Relaxed crystal structures

Si19C20 (P31m), relaxed in r2SCAN:
{"group": "P31m", "cell": {"a": 5.311, "c": 32.594}, "sites": [["C", "1a", 0, 0, 0.001], ["Si", "2b", "1/3", "2/3", 0.001], ["C", "1a", 0, 0, 0.0514], ["C", "2b", "1/3", "2/3", 0.0577], ["Si", "3c", 0.6705, 0, 0.0751], ["C", "3c", 0.67, 0, 0.1332], ["Si", "1a", 0, 0, 0.153], ["Si", "2b", "1/3", "2/3", 0.1522], ["C", "1a", 0, 0, 0.2107], ["C", "2b", "1/3", "2/3", 0.2102], ["Si", "3c", 0.3337, 0, 0.2297], ["C", "3c", 0.3336, 0, 0.2876], ["Si", "3c", 0.6667, 0, 0.3069], ["C", "3c", 0.6667, 0, 0.3648], ["Si", "1a", 0, 0, 0.3843], ["Si", "2b", "1/3", "2/3", 0.3843], ["C", "1a", 0, 0, 0.4423], ["C", "2b", "1/3", "2/3", 0.4423], ["Si", "3c", 0.6667, 0, 0.4616], ["C", "3c", 0.6667, 0, 0.5195], ["Si", "3c", 0.3333, 0, 0.5388], ["C", "3c", 0.3333, 0, 0.5967], ["Si", "1a", 0, 0, 0.6162], ["Si", "2b", "1/3", "2/3", 0.6162], ["C", "1a", 0, 0, 0.6742], ["C", "2b", "1/3", "2/3", 0.6743], ["Si", "3c", 0.3332, 0, 0.6935], ["C", "3c", 0.333, 0, 0.7514], ["Si", "3c", 0.666, 0, 0.7708], ["C", "3c", 0.6657, 0, 0.8287], ["Si", "1a", 0, 0, 0.8473], ["Si", "2b", "1/3", "2/3", 0.8484], ["C", "1a", 0, 0, 0.9043], ["C", "2b", "1/3", "2/3", 0.9067], ["Si", "3c", 0.3256, 0, 0.9254], ["C", "3c", 0.2959, 0, 0.9838]]}

Si39C41 (P-42m), relaxed in r2SCAN:
{"group": "P-42m", "cell": {"a": 4.34, "c": 43.382}, "sites": [["C", "1a", 0, 0, 0], ["Si", "1d", 0.5, 0.5, 0], ["C", "4n", 0.2253, 0.2253, 0.0219], ["Si", "4m", 0, 0.5, 0.047], ["C", "4n", 0.255, 0.255, 0.9278], ["Si", "2g", 0, 0, 0.097], ["Si", "2h", 0.5, 0.5, 0.0977], ["C", "4n", 0.249, 0.249, 0.1225], ["Si", "4m", 0, 0.5, 0.1477], ["C", "4n", 0.2503, 0.2503, 0.8272], ["Si", "2g", 0, 0, 0.198], ["Si", "2h", 0.5, 0.5, 0.198], ["C", "4n", 0.2499, 0.2499, 0.2232], ["Si", "4m", 0, 0.5, 0.2483], ["C", "4n", 0.25, 0.25, 0.7265], ["Si", "2g", 0, 0, 0.2987], ["Si", "2h", 0.5, 0.5, 0.2987], ["C", "4n", 0.25, 0.25, 0.3238], ["Si", "4m", 0, 0.5, 0.349], ["C", "4n", 0.25, 0.25, 0.6258], ["Si", "2g", 0, 0, 0.3993], ["Si", "2h", 0.5, 0.5, 0.3993], ["C", "4n", 0.25, 0.25, 0.4245], ["Si", "4m", 0, 0.5, 0.4497], ["C", "4n", 0.25, 0.25, 0.5252], ["Si", "1c", 0, 0, 0.5], ["Si", "1b", 0.5, 0.5, 0.5]]}

Si7C6 (P2221), relaxed in r2SCAN:
{"group": "P222_1", "cell": {"a": 15.219, "b": 4.369, "c": 4.366}, "sites": [["Si", "4e", 0.0752, 0.1972, 0.3062], ["C", "2a", 0.1428, 0, 0], ["C", "2b", 0.857, 0.5, 0], ["Si", "4e", 0.2142, 0.7458, 0.2448], ["C", "2a", 0.7155, 0, 0], ["C", "2b", 0.2868, 0.5, 0], ["Si", "4e", 0.3571, 0.249, 0.2509], ["C", "2a", 0.4286, 0, 0], ["C", "2b", 0.5715, 0.5, 0], ["Si", "2d", 0.5, 0.7495, 0.25]]}

Si7C6 (P-4m2), relaxed in r2SCAN:
{"group": "P-4m2", "cell": {"a": 6.177, "c": 15.223}, "sites": [["Si", "8l", 0.2508, 0.1951, 0.075], ["C", "4j", 0.2482, 0, 0.857], ["C", "4k", 0.2477, 0.5, 0.857], ["Si", "2e", 0, 0, 0.2167], ["Si", "2g", 0, 0.5, 0.7829], ["Si", "2g", 0, 0.5, 0.2116], ["Si", "2f", 0.5, 0.5, 0.2117], ["C", "4j", 0.2498, 0, 0.2874], ["C", "4k", 0.25, 0.5, 0.2841], ["Si", "8l", 0.2499, 0.252, 0.3572], ["C", "4j", 0.2511, 0, 0.5712], ["C", "4k", 0.2511, 0.5, 0.5716], ["Si", "1d", 0, 0, 0.5], ["Si", "1c", 0.5, 0.5, 0.5], ["Si", "2g", 0, 0.5, 0.5006]]}

SiC (Pm), relaxed in r2SCAN:
{"group": "Pm", "cell": {"a": 10.714, "b": 3.081, "c": 10.138, "beta": 90.01}, "sites": [["C", "1a", 0.1667, 0, 0], ["C", "1b", 0.4161, 0.5, -0.011], ["C", "1a", 0.6714, 0, -0.0103], ["C", "1b", 0.9162, 0.5, 0.0004], ["Si", "1a", -0.0002, 0, 0.0616], ["Si", "1b", 0.251, 0.5, 0.0604], ["Si", "1a", 0.5038, 0, 0.0416], ["Si", "1b", 0.7488, 0.5, 0.0613], ["C", "1a", -0.0023, 0, 0.2479], ["C", "1b", 0.2452, 0.5, 0.2486], ["Si", "1a", 0.5253, 0, 0.2619], ["C", "1b", 0.746, 0.5, 0.2551], ["Si", "1b", 0.0798, 0.5, 0.3109], ["Si", "1a", 0.3219, 0, 0.3198], ["C", "1b", 0.6072, 0.5, 0.3234], ["Si", "1a", 0.8333, 0, 0.3121], ["C", "1b", 0.0828, 0.5, 0.4989], ["C", "1a", 0.3298, 0, 0.5054], ["C", "1b", 0.5903, 0.5, 0.4866], ["C", "1a", 0.8357, 0, 0.4984], ["Si", "1a", 0.0004, 0, 0.5616], ["Si", "1b", 0.2474, 0.5, 0.5645], ["Si", "1a", 0.5029, 0, 0.5522], ["Si", "1b", 0.7531, 0.5, 0.5582], ["C", "1a", 0.0006, 0, 0.7494], ["C", "1b", 0.2487, 0.5, 0.7492], ["C", "1a", 0.503, 0, 0.7403], ["C", "1b", 0.7522, 0.5, 0.7437], ["Si", "1a", 0.1668, 0, 0.8127], ["Si", "1b", 0.417, 0.5, 0.8023], ["Si", "1a", 0.67, 0, 0.804], ["Si", "1b", 0.9169, 0.5, 0.8114]]}

Si12C11 (C222), relaxed in r2SCAN:
{"group": "C222", "cell": {"a": 52.221, "b": 4.362, "c": 4.363}, "sites": [["Si", "8l", 0.2281, 0.3061, 0.1975], ["Si", "8l", 0.1875, 0.2448, 0.7458], ["Si", "8l", 0.1458, 0.251, 0.2491], ["Si", "8l", 0.1042, 0.2497, 0.7497], ["Si", "8l", 0.0625, 0.25, 0.25], ["Si", "8l", 0.0208, 0.25, 0.75], ["C", "4e", 0.2084, 0, 0], ["C", "4f", 0.7083, 0, 0.5], ["C", "4e", 0.667, 0, 0], ["C", "4f", 0.1664, 0, 0.5], ["C", "4e", 0.125, 0, 0], ["C", "4f", 0.625, 0, 0.5], ["C", "4e", 0.5834, 0, 0], ["C", "4f", 0.0833, 0, 0.5], ["C", "4e", 0.0417, 0, 0], ["C", "4f", 0.5417, 0, 0.5], ["C", "2b", 0, 0.5, 0], ["C", "2d", 0, 0, 0.5]]}

Si19C20 (P31m), relaxed in r2SCAN:
{"group": "P31m", "cell": {"a": 5.312, "c": 32.593}, "sites": [["C", "1a", 0, 0, 0.001], ["Si", "2b", "1/3", "2/3", 0.0014], ["C", "1a", 0, 0, 0.0517], ["C", "2b", "1/3", "2/3", 0.0581], ["Si", "3c", 0.6701, 0, 0.0753], ["C", "3c", 0.6696, 0, 0.1332], ["Si", "3c", 0.334, 0, 0.1527], ["C", "3c", 0.3338, 0, 0.2107], ["Si", "3c", 0.6667, 0, 0.23], ["C", "3c", 0.6668, 0, 0.2879], ["Si", "1a", 0, 0, 0.3074], ["Si", "2b", "1/3", "2/3", 0.3073], ["C", "1a", 0, 0, 0.3654], ["C", "2b", "1/3", "2/3", 0.3654], ["Si", "3c", 0.6667, 0, 0.3847], ["C", "3c", 0.6667, 0, 0.4426], ["Si", "3c", 0.3333, 0, 0.4619], ["C", "3c", 0.3333, 0, 0.5198], ["Si", "1a", 0, 0, 0.5391], ["Si", "2b", "1/3", "2/3", 0.5391], ["C", "1a", 0, 0, 0.597], ["C", "2b", "1/3", "2/3", 0.597], ["Si", "3c", 0.6666, 0, 0.6165], ["C", "3c", 0.6666, 0, 0.6746], ["Si", "1a", 0, 0, 0.6938], ["Si", "2b", "1/3", "2/3", 0.6938], ["C", "1a", 0, 0, 0.7517], ["C", "2b", "1/3", "2/3", 0.7518], ["Si", "3c", 0.3331, 0, 0.7711], ["C", "3c", 0.3327, 0, 0.829], ["Si", "3c", 0.6654, 0, 0.8484], ["C", "3c", 0.6634, 0, 0.9065], ["Si", "3c", 0.3268, 0, 0.9258], ["C", "3c", 0.2984, 0, 0.984]]}

Si19C21 (C2), relaxed in r2SCAN:
{"group": "C2", "cell": {"a": 9.66, "b": 4.321, "c": 19.333, "beta": 90.03}, "sites": [["C", "2a", 0, 0, 0], ["Si", "4c", 0.6998, 0.001, 0.0467], ["Si", "4c", 0.404, -0.0036, 0.0949], ["Si", "4c", 0.1004, -0.0086, 0.1452], ["Si", "4c", 0.8024, -0.0077, 0.1967], ["Si", "4c", 0.5017, -0.0085, 0.2475], ["Si", "4c", 0.2011, -0.0083, 0.2973], ["Si", "4c", 0.901, -0.0083, 0.3484], ["Si", "4c", 0.6007, -0.0081, 0.3989], ["Si", "4c", 0.3002, -0.0083, 0.4493], ["Si", "2b", 0, -0.0081, 0.5], ["C", "4c", 0.3651, 0.281, 0.0216], ["C", "4c", 0.0481, 0.2212, 0.0653], ["C", "4c", 0.7518, 0.2456, 0.122], ["C", "4c", 0.4527, 0.2382, 0.1719], ["C", "4c", 0.1511, 0.2427, 0.221], ["C", "4c", 0.8517, 0.2404, 0.2727], ["C", "4c", 0.5512, 0.2414, 0.3232], ["C", "4c", 0.2506, 0.2409, 0.3733], ["C", "4c", 0.9505, 0.2412, 0.4242], ["C", "4c", 0.6502, 0.2411, 0.4748]]}

Si39C41 (C2), relaxed in r2SCAN:
{"group": "C2", "cell": {"a": 9.701, "b": 4.338, "c": 38.816, "beta": 90.02}, "sites": [["C", "2a", 0, 0, 0], ["Si", "4c", 0.7, 0.0009, 0.0232], ["Si", "4c", 0.4043, -0.0038, 0.0472], ["Si", "4c", 0.1009, -0.009, 0.0722], ["Si", "4c", 0.803, -0.0079, 0.0978], ["Si", "4c", 0.5025, -0.0087, 0.1231], ["Si", "4c", 0.2021, -0.0086, 0.1478], ["Si", "4c", 0.9021, -0.0086, 0.1732], ["Si", "4c", 0.602, -0.0084, 0.1983], ["Si", "4c", 0.3017, -0.0086, 0.2234], ["Si", "4c", 0.0016, -0.0085, 0.2486], ["Si", "4c", 0.7015, -0.0085, 0.2737], ["Si", "4c", 0.4013, -0.0085, 0.2989], ["Si", "4c", 0.1011, -0.0085, 0.324], ["Si", "4c", 0.801, -0.0085, 0.3492], ["Si", "4c", 0.5008, -0.0085, 0.3743], ["Si", "4c", 0.2006, -0.0085, 0.3994], ["Si", "4c", 0.9005, -0.0085, 0.4246], ["Si", "4c", 0.6003, -0.0085, 0.4497], ["Si", "4c", 0.3002, -0.0085, 0.4749], ["Si", "2b", 0, -0.0085, 0.5], ["C", "4c", 0.3651, 0.2807, 0.0107], ["C", "4c", 0.0483, 0.2211, 0.0325], ["C", "4c", 0.7521, 0.2458, 0.0607], ["C", "4c", 0.4533, 0.2383, 0.0855], ["C", "4c", 0.1518, 0.2428, 0.1099], ["C", "4c", 0.8526, 0.2405, 0.1356], ["C", "4c", 0.5522, 0.2415, 0.1607], ["C", "4c", 0.2519, 0.241, 0.1856], ["C", "4c", 0.9519, 0.2413, 0.2109], ["C", "4c", 0.6517, 0.2411, 0.236], ["C", "4c", 0.3515, 0.2412, 0.2611], ["C", "4c", 0.0514, 0.2412, 0.2863], ["C", "4c", 0.7512, 0.2412, 0.3114], ["C", "4c", 0.451, 0.2412, 0.3366], ["C", "4c", 0.1509, 0.2412, 0.3617], ["C", "4c", 0.8507, 0.2412, 0.3869], ["C", "4c", 0.5506, 0.2412, 0.412], ["C", "4c", 0.2504, 0.2412, 0.4371], ["C", "4c", 0.9502, 0.2412, 0.4623], ["C", "4c", 0.6501, 0.2412, 0.4874]]}

Si39C41 (C2), relaxed in r2SCANh:
{"group": "C2", "cell": {"a": 9.682, "b": 4.33, "c": 38.743, "beta": 90.01}, "sites": [["C", "2a", 0, 0, 0], ["Si", "4c", 0.7, 0.0009, 0.0232], ["Si", "4c", 0.4044, -0.0039, 0.0472], ["Si", "4c", 0.1009, -0.0089, 0.0722], ["Si", "4c", 0.8031, -0.0079, 0.0978], ["Si", "4c", 0.5026, -0.0087, 0.1231], ["Si", "4c", 0.2021, -0.0086, 0.1478], ["Si", "4c", 0.9022, -0.0085, 0.1732], ["Si", "4c", 0.6021, -0.0083, 0.1983], ["Si", "4c", 0.3017, -0.0085, 0.2234], ["Si", "4c", 0.0017, -0.0083, 0.2486], ["Si", "4c", 0.7015, -0.0083, 0.2737], ["Si", "4c", 0.4013, -0.0083, 0.2989], ["Si", "4c", 0.1012, -0.0083, 0.324], ["Si", "4c", 0.801, -0.0082, 0.3492], ["Si", "4c", 0.5008, -0.0082, 0.3743], ["Si", "4c", 0.2007, -0.0082, 0.3994], ["Si", "4c", 0.9005, -0.0082, 0.4246], ["Si", "4c", 0.6003, -0.0082, 0.4497], ["Si", "4c", 0.3002, -0.0081, 0.4749], ["Si", "2b", 0, -0.0081, 0.5], ["C", "4c", 0.3652, 0.2808, 0.0107], ["C", "4c", 0.0483, 0.221, 0.0325], ["C", "4c", 0.7522, 0.2458, 0.0606], ["C", "4c", 0.4534, 0.2382, 0.0855], ["C", "4c", 0.1518, 0.2428, 0.1099], ["C", "4c", 0.8526, 0.2405, 0.1356], ["C", "4c", 0.5523, 0.2415, 0.1607], ["C", "4c", 0.2519, 0.241, 0.1856], ["C", "4c", 0.9519, 0.2413, 0.2109], ["C", "4c", 0.6518, 0.2412, 0.236], ["C", "4c", 0.3515, 0.2413, 0.2611], ["C", "4c", 0.0514, 0.2413, 0.2863], ["C", "4c", 0.7513, 0.2414, 0.3114], ["C", "4c", 0.4511, 0.2414, 0.3366], ["C", "4c", 0.1509, 0.2415, 0.3617], ["C", "4c", 0.8507, 0.2415, 0.3869], ["C", "4c", 0.5506, 0.2415, 0.412], ["C", "4c", 0.2504, 0.2415, 0.4371], ["C", "4c", 0.9502, 0.2415, 0.4623], ["C", "4c", 0.6501, 0.2415, 0.4874]]}

Si39C41 (Pm), relaxed in r2SCAN:
{"group": "Pm", "cell": {"a": 5.308, "b": 15.33, "c": 10.037, "beta": 90.01}, "sites": [["C", "1a", 0, 0, 0.0625], ["Si", "2c", 0.0057, 0.1952, 0.0629], ["Si", "2c", 0.0049, 0.3987, 0.0624], ["Si", "2c", 0.5001, 0.0962, 0.0635], ["Si", "2c", 0.505, 0.2987, 0.0626], ["Si", "1b", 0.5044, 0.5, 0.0625], ["C", "1a", 0.2968, 0, 0.007], ["C", "2c", 0.3417, 0.198, 0.0005], ["C", "2c", 0.3389, 0.3993, 0.0006], ["C", "2c", 0.849, 0.0873, 0.0068], ["C", "2c", 0.8391, 0.2968, 0.0004], ["C", "1b", 0.8386, 0.5, 0.0007], ["C", "1a", 0.0026, 0, 0.2294], ["C", "2c", 0.0035, 0.1996, 0.2496], ["C", "2c", 0.0037, 0.3996, 0.2499], ["C", "2c", 0.5032, 0.0999, 0.2495], ["C", "2c", 0.5038, 0.2996, 0.25], ["C", "1b", 0.5037, 0.5, 0.2499], ["Si", "1a", 0.6733, 0, 0.3072], ["Si", "2c", 0.6701, 0.1995, 0.3123], ["Si", "2c", 0.6701, 0.3998, 0.3125], ["Si", "2c", 0.1688, 0.0987, 0.3074], ["Si", "2c", 0.1702, 0.2994, 0.3125], ["Si", "1b", 0.17, 0.5, 0.3123], ["C", "1a", 0.6738, 0, 0.4968], ["C", "2c", 0.6699, 0.1995, 0.5006], ["C", "2c", 0.6697, 0.3998, 0.5006], ["C", "2c", 0.1701, 0.0989, 0.4972], ["C", "2c", 0.1696, 0.2993, 0.5009], ["C", "1b", 0.1696, 0.5, 0.5006], ["Si", "1a", 0.0042, 0, 0.5605], ["Si", "2c", 0.0034, 0.1987, 0.5622], ["Si", "2c", 0.0033, 0.3997, 0.5626], ["Si", "2c", 0.5042, 0.099, 0.5614], ["Si", "2c", 0.5034, 0.2995, 0.5625], ["Si", "1b", 0.5033, 0.5, 0.5625], ["C", "1a", 0.0034, 0, 0.7466], ["C", "2c", 0.0036, 0.1983, 0.7509], ["C", "2c", 0.0037, 0.3995, 0.7502], ["C", "2c", 0.5038, 0.0987, 0.7513], ["C", "2c", 0.5039, 0.2994, 0.7499], ["C", "1b", 0.5037, 0.5, 0.75], ["Si", "1a", 0.3287, 0, 0.8155], ["Si", "2c", 0.3382, 0.1991, 0.8126], ["Si", "2c", 0.3377, 0.3996, 0.8125], ["Si", "2c", 0.8388, 0.0971, 0.815], ["Si", "2c", 0.8377, 0.2988, 0.8124], ["Si", "1b", 0.8375, 0.5, 0.8126]]}

Si39C41 (I-4m2), relaxed in r2SCAN:
{"group": "I-4m2", "cell": {"a": 3.087, "c": 174.781}, "sites": [["Si", "2a", 0, 0, 0], ["C", "4f", 0, 0.5, 0.0062], ["Si", "4e", 0, 0, 0.5124], ["C", "4f", 0, 0.5, 0.5187], ["Si", "4e", 0, 0, 0.0249], ["C", "4f", 0, 0.5, 0.0311], ["Si", "4e", 0, 0, 0.5373], ["C", "4f", 0, 0.5, 0.5436], ["Si", "4e", 0, 0, 0.0498], ["C", "4f", 0, 0.5, 0.056], ["Si", "4e", 0, 0, 0.5622], ["C", "4f", 0, 0.5, 0.5684], ["Si", "4e", 0, 0, 0.0747], ["C", "4f", 0, 0.5, 0.0809], ["Si", "4e", 0, 0, 0.5871], ["C", "4f", 0, 0.5, 0.5933], ["Si", "4e", 0, 0, 0.0996], ["C", "4f", 0, 0.5, 0.1058], ["Si", "4e", 0, 0, 0.6121], ["C", "4f", 0, 0.5, 0.618], ["C", "4f", 0, 0.5, 0.6258], ["Si", "4e", 0, 0, 0.6317], ["C", "4f", 0, 0.5, 0.138], ["Si", "4e", 0, 0, 0.1442], ["C", "4f", 0, 0.5, 0.6505], ["Si", "4e", 0, 0, 0.6567], ["C", "4f", 0, 0.5, 0.1629], ["Si", "4e", 0, 0, 0.1691], ["C", "4f", 0, 0.5, 0.6753], ["Si", "4e", 0, 0, 0.6816], ["C", "4f", 0, 0.5, 0.1878], ["Si", "4e", 0, 0, 0.194], ["C", "4f", 0, 0.5, 0.7002], ["Si", "4e", 0, 0, 0.7065], ["C", "4f", 0, 0.5, 0.2127], ["Si", "4e", 0, 0, 0.2189], ["C", "4f", 0, 0.5, 0.7251], ["Si", "4e", 0, 0, 0.7313], ["C", "4f", 0, 0.5, 0.2376], ["Si", "4e", 0, 0, 0.2438], ["C", "2d", 0, 0.5, 0.75]]}

Si39C41 (P-4), relaxed in r2SCAN:
{"group": "P-4", "cell": {"a": 13.722, "c": 4.339}, "sites": [["C", "1a", 0, 0, 0], ["Si", "1c", 0.5, 0.5, 0], ["Si", "2g", 0, 0.5, 0.0019], ["Si", "4h", 0.1956, 0.098, -0.005], ["Si", "4h", 0.0991, 0.2982, 0.0004], ["Si", "4h", 0.3982, 0.1992, -0.0014], ["Si", "4h", 0.2992, 0.4003, -0.0004], ["Si", "4h", 0.0481, 0.1447, 0.5001], ["Si", "4h", 0.2487, 0.2493, 0.4982], ["Si", "4h", 0.4493, 0.3497, 0.4998], ["Si", "4h", 0.1495, 0.45, 0.5007], ["Si", "4h", 0.3487, 0.0499, 0.4976], ["C", "4h", 0.0888, 0.0445, 0.2222], ["C", "4h", 0.2968, 0.1486, 0.2473], ["C", "4h", -0.0004, 0.2478, 0.2562], ["C", "4h", 0.1991, 0.3496, 0.2489], ["C", "4h", 0.3995, 0.4502, 0.2499], ["C", "4h", 0.6006, 0.0497, 0.2476], ["C", "4h", 0.8018, 0.1487, 0.2558], ["C", "4h", 0.4989, 0.2493, 0.2496], ["C", "4h", 0.7002, 0.3488, 0.2511], ["C", "4h", 0.9003, 0.4492, 0.2522]]}
